Relaxed structures from a DFT study of interstitial F in amorphous In-Ga oxide (In:Ga = 1:2)

They can include metastable forms and reference structures, such as a clean host or a free molecule. Learned potentials proposed many of the starting structures, and made any amorphous part.

A periodic cell (FGa48In24O108, charge -1), relaxed in r2SCAN:
181
Lattice="13.0232 0 0 0 13.0232 0 0 0 13.0232" pbc="T T T"
In 12.741 0.44 0.049
In 10.182 5.247 0.014
O 2.273 10.466 0.108
O 0.491 7.199 0.174
Ga 9.29 8.15 0.538
O 9.61 10.015 0.525
Ga 11.332 10.638 0.457
O 9.315 3.397 0.579
O 2.967 1.135 0.684
O 0.513 2.274 0.704
O 12.021 4.408 0.72
O 8.46 6.385 0.656
Ga 2.705 12.276 0.684
Ga 7.481 3.498 0.966
O 9.021 12.505 1.039
In 2.232 8.443 1.073
In 3.534 4.831 1.187
O 11.111 1.347 1.323
O 6.763 1.813 1.291
Ga 0.477 5.686 1.252
O 6.875 9.554 1.521
In 5.093 10.681 1.591
O 0.97 12.696 1.599
In 5.876 7.604 1.655
Ga 8.176 10.916 1.7
O 5.229 5.629 2.022
O 6.596 12.208 1.981
Ga 1.733 1.654 2.114
Ga 12.008 2.96 2.051
O 2.156 6.24 2.106
O 4.182 8.776 2.084
O 11.65 11.041 2.201
O 3.504 11.754 2.266
O 9.424 8.344 2.458
O 2.741 3.462 2.637
O 7.697 4.114 2.727
In 10.157 12.972 2.72
O 1.679 9.32 2.84
Ga 6.821 0.829 2.924
O 12.847 5.207 2.995
In 0.635 11.143 3.042
O 10.007 5.687 3.116
O 0.261 2.248 3.18
O 6.95 6.956 3.359
O 2.776 1.03 3.518
O 10.78 2.971 3.526
Ga 6.248 5.078 3.482
Ga 8.776 7.024 3.508
O 8.983 11.07 3.461
In 10.676 9.601 3.557
O 8.503 0.955 3.695
Ga 9.309 4.025 3.694
Ga 3.952 2.392 3.786
In 1.702 5.012 3.912
O 5.358 0.991 4.008
Ga 11.599 6.145 3.982
O 11.931 7.922 3.962
Ga 3.32 9.152 3.986
Ga 3.457 12.379 4.043
O 5.201 3.688 4.089
O 4.442 10.655 4.349
O 11.318 0.037 4.451
O 12.418 10.337 4.633
O 1.783 11.775 4.576
O 4.428 7.88 4.927
In 12.304 1.95 4.973
Ga 0.236 8.579 5.189
O 3.127 5.285 5.305
O 8.706 7.245 5.342
O 8.814 4.359 5.414
O 6.322 5.41 5.448
O 0.823 6.595 5.417
O 2.04 8.916 5.377
In 6.441 7.556 5.506
O 0.566 3.833 5.594
In 8.21 11.024 5.602
In 9.095 1.239 5.694
O 3.573 2.58 5.703
O 10.093 9.923 5.655
Ga 11.365 11.611 5.697
Ga 4.652 4.455 5.804
O 11.206 5.655 5.774
O 6.717 9.623 5.9
Ga 5.074 11.027 6.048
O 3.857 12.623 6.008
O 0.866 1.237 6.151
In 5.381 1.289 6.206
O 7.373 2.141 6.247
O 6.497 12.309 6.213
In 2.923 7.17 6.269
Ga 1.873 2.708 6.429
Ga 12.909 5.361 6.438
O 10.803 2.116 6.479
Ga 9.436 5.952 6.509
In 1.729 12.392 6.544
O 9.643 12.373 6.491
Ga 7.317 3.979 6.585
O 12.407 8.465 6.94
O 12.719 11.732 6.896
Ga 10.615 8.897 7.115
O 5.499 3.604 7.232
O 4.219 5.968 7.537
O 6.588 7.574 7.674
O 4.92 10.123 7.728
O 8.459 4.921 7.823
O 9.791 7.41 7.835
F 2.335 10.782 7.76
O 7.835 10.955 7.942
Ga 6.682 9.422 7.995
O 2.131 3.297 8.122
O 2.345 8.117 8.109
O 5.469 0.814 8.211
O 0.145 5.644 8.203
Ga 11.021 1.851 8.273
O 10.513 10.296 8.326
Ga 6.643 12.388 8.317
In 0.397 7.713 8.587
Ga 9.456 11.919 8.589
O 1.151 0.112 8.713
Ga 3.427 9.489 8.724
Ga 12.632 12.149 8.651
O 11.056 0.079 8.835
In 3.928 4.219 8.792
Ga 5.377 6.725 8.782
O 8.189 0.297 8.945
O 12.326 3.011 8.914
Ga 0.854 4.163 9.262
O 9.762 2.641 9.435
Ga 8.588 4.56 9.666
O 4.561 8.121 9.696
O 7.37 9.155 9.728
In 8.983 7.82 9.796
O 12.794 10.697 9.798
O 5.675 11.965 9.941
Ga 5.087 0.911 9.982
O 2.336 5.106 9.95
O 5.31 5.356 10.029
O 7.321 3.306 10.061
Ga 11.067 10.146 10.122
Ga 8.146 1.642 10.232
O 4.525 2.758 10.226
Ga 1.693 0.648 10.324
O 3.032 10.378 10.335
Ga 11.282 3.551 10.39
O 7.879 6.181 10.358
O 10.913 8.357 10.452
O 9.652 11.256 10.494
O 0.544 7.825 10.631
O 3.483 0.372 10.775
O 12.856 4.623 10.91
O 10.038 4.811 10.915
O 1.462 2.385 11.016
Ga 4.463 11.271 11.139
Ga 5.799 3.898 11.152
O 6.427 1.248 11.265
In 1.172 10.503 11.37
In 1.72 6.251 11.489
Ga 4.628 8.069 11.526
Ga 7.208 9.81 11.461
O 1.033 12.613 11.695
O 9.04 0.976 11.778
O 11.637 2.338 11.811
Ga 12.169 7.919 11.933
O 5.376 9.731 11.866
In 3.319 2.258 12.017
O 8.23 8.329 11.983
Ga 7.373 6.352 12.149
Ga 9.345 12.146 12.128
O 7.579 11.436 12.242
Ga 0.332 3.419 12.274
O 3.092 7.562 12.371
O 12.462 9.693 12.417
O 6.998 4.469 12.501
O 11.233 12.175 12.476
O 4.446 3.826 12.639
O 5.775 7.105 12.613
Ga 10.138 1.949 12.86
O 4.611 12.036 12.86
In 6.508 0.119 12.985
O 1.628 4.689 13.012
O 10.846 7.228 13.005

A periodic cell (FGa48In24O108, charge -1), relaxed in HSE06:
181
Lattice="13.0232 0 0 0 13.0232 0 0 0 13.0232" pbc="T T T"
In 12.746 0.434 0.073
O 2.272 10.495 0.091
O 0.511 7.219 0.188
O 9.317 3.404 0.549
Ga 9.316 8.132 0.533
O 9.623 9.996 0.523
Ga 11.342 10.619 0.457
O 8.502 6.365 0.632
O 2.947 1.131 0.674
O 0.505 2.269 0.708
O 12.023 4.41 0.736
Ga 2.715 12.278 0.712
Ga 7.496 3.498 0.962
In 2.239 8.473 1.049
O 9.041 12.475 1.054
In 3.532 4.815 1.205
O 11.102 1.346 1.33
O 6.789 1.806 1.277
Ga 0.486 5.699 1.258
O 6.873 9.561 1.532
In 5.114 10.694 1.599
O 0.971 12.678 1.607
In 5.859 7.611 1.659
Ga 8.193 10.896 1.71
O 5.218 5.641 2.019
O 6.61 12.216 1.972
Ga 1.734 1.664 2.12
Ga 11.998 2.955 2.051
O 2.166 6.218 2.112
O 4.187 8.794 2.065
O 11.668 10.987 2.201
O 3.537 11.761 2.273
O 9.434 8.338 2.46
O 2.734 3.454 2.644
O 7.697 4.115 2.724
In 10.147 12.971 2.73
O 1.704 9.343 2.812
Ga 6.831 0.832 2.913
O 12.853 5.239 3.002
O 9.997 5.698 3.147
In 0.622 11.129 3.053
O 0.25 2.242 3.176
O 6.946 6.963 3.346
O 2.796 1.026 3.501
O 10.776 2.985 3.525
Ga 6.245 5.086 3.47
Ga 8.767 7.035 3.514
O 8.988 11.056 3.471
In 10.678 9.594 3.566
O 8.507 0.947 3.702
Ga 9.306 4.036 3.704
Ga 3.957 2.389 3.793
In 1.701 5.02 3.912
O 5.386 1.023 4.012
Ga 11.594 6.146 3.994
O 11.918 7.921 3.993
Ga 3.314 9.151 3.977
Ga 3.44 12.369 4.049
O 5.18 3.711 4.075
O 11.335 0.02 4.429
O 4.422 10.65 4.366
O 12.413 10.328 4.645
O 1.765 11.784 4.573
O 4.423 7.883 4.925
In 12.305 1.932 4.966
Ga 0.218 8.57 5.216
O 3.118 5.285 5.305
O 8.682 7.237 5.346
O 2.025 8.89 5.349
O 8.802 4.36 5.42
O 6.311 5.42 5.434
O 0.815 6.588 5.441
In 6.43 7.559 5.508
O 0.568 3.828 5.588
In 8.211 11.009 5.614
In 9.073 1.235 5.701
O 3.579 2.577 5.704
O 10.095 9.918 5.664
Ga 11.359 11.61 5.693
Ga 4.648 4.459 5.791
O 11.198 5.651 5.784
O 6.721 9.621 5.904
O 3.851 12.626 5.996
O 0.875 1.245 6.139
Ga 5.069 11.027 6.053
In 5.382 1.277 6.2
O 6.491 12.298 6.221
O 7.364 2.144 6.25
In 2.92 7.17 6.257
Ga 1.877 2.716 6.428
Ga 12.901 5.342 6.434
O 10.797 2.087 6.462
Ga 9.425 5.954 6.512
In 1.719 12.401 6.536
O 9.629 12.372 6.461
Ga 7.308 3.983 6.587
O 12.713 11.75 6.887
O 12.407 8.461 6.97
Ga 10.618 8.901 7.129
O 5.495 3.631 7.225
O 4.188 5.971 7.543
O 6.556 7.582 7.672
O 4.92 10.122 7.729
F 2.342 10.8 7.749
O 8.457 4.915 7.827
O 9.777 7.42 7.837
O 7.83 10.959 7.948
Ga 6.679 9.423 8.002
O 2.134 3.303 8.121
O 2.343 8.134 8.089
O 5.473 0.823 8.206
O 0.143 5.622 8.196
Ga 11.013 1.85 8.261
O 10.513 10.307 8.327
Ga 6.641 12.394 8.316
In 0.422 7.669 8.577
Ga 9.452 11.918 8.606
Ga 12.629 12.155 8.643
O 1.144 0.12 8.709
Ga 3.422 9.499 8.726
O 11.05 0.077 8.809
In 3.923 4.223 8.797
Ga 5.346 6.733 8.772
O 12.324 2.995 8.908
O 8.186 0.294 8.95
Ga 0.854 4.158 9.268
O 9.762 2.628 9.432
Ga 8.59 4.555 9.67
O 4.548 8.124 9.702
O 7.393 9.155 9.728
In 8.988 7.814 9.803
O 12.794 10.713 9.798
O 5.649 11.973 9.924
Ga 5.083 0.914 9.977
O 2.331 5.111 9.952
O 5.314 5.359 10.016
O 7.337 3.305 10.099
Ga 11.075 10.149 10.117
Ga 8.145 1.633 10.243
O 4.537 2.767 10.229
Ga 1.684 0.675 10.314
O 3.026 10.39 10.336
Ga 11.287 3.528 10.385
O 7.905 6.176 10.377
O 10.896 8.374 10.462
O 9.677 11.272 10.5
O 0.516 7.748 10.614
O 3.472 0.398 10.77
O 12.853 4.597 10.906
O 10.052 4.796 10.9
O 1.474 2.4 11.022
Ga 4.471 11.264 11.14
Ga 5.793 3.912 11.154
O 6.43 1.223 11.258
In 1.169 10.567 11.367
In 1.733 6.246 11.5
Ga 4.636 8.072 11.528
Ga 7.225 9.802 11.465
O 0.993 12.65 11.669
O 9.043 0.968 11.79
O 11.636 2.337 11.819
O 5.391 9.731 11.843
Ga 12.183 7.923 11.924
In 3.323 2.25 12.015
O 8.233 8.324 11.994
Ga 9.36 12.142 12.14
Ga 7.38 6.352 12.159
O 7.593 11.435 12.234
Ga 0.334 3.418 12.28
O 3.091 7.577 12.361
O 12.477 9.699 12.394
O 6.968 4.479 12.52
O 11.241 12.173 12.509
O 4.416 3.826 12.641
O 5.789 7.123 12.62
Ga 10.143 1.945 12.861
O 4.627 12.032 12.858
In 6.518 0.108 12.977
O 1.616 4.7 13.012
In 10.206 5.238 13.002
O 10.87 7.216 12.989
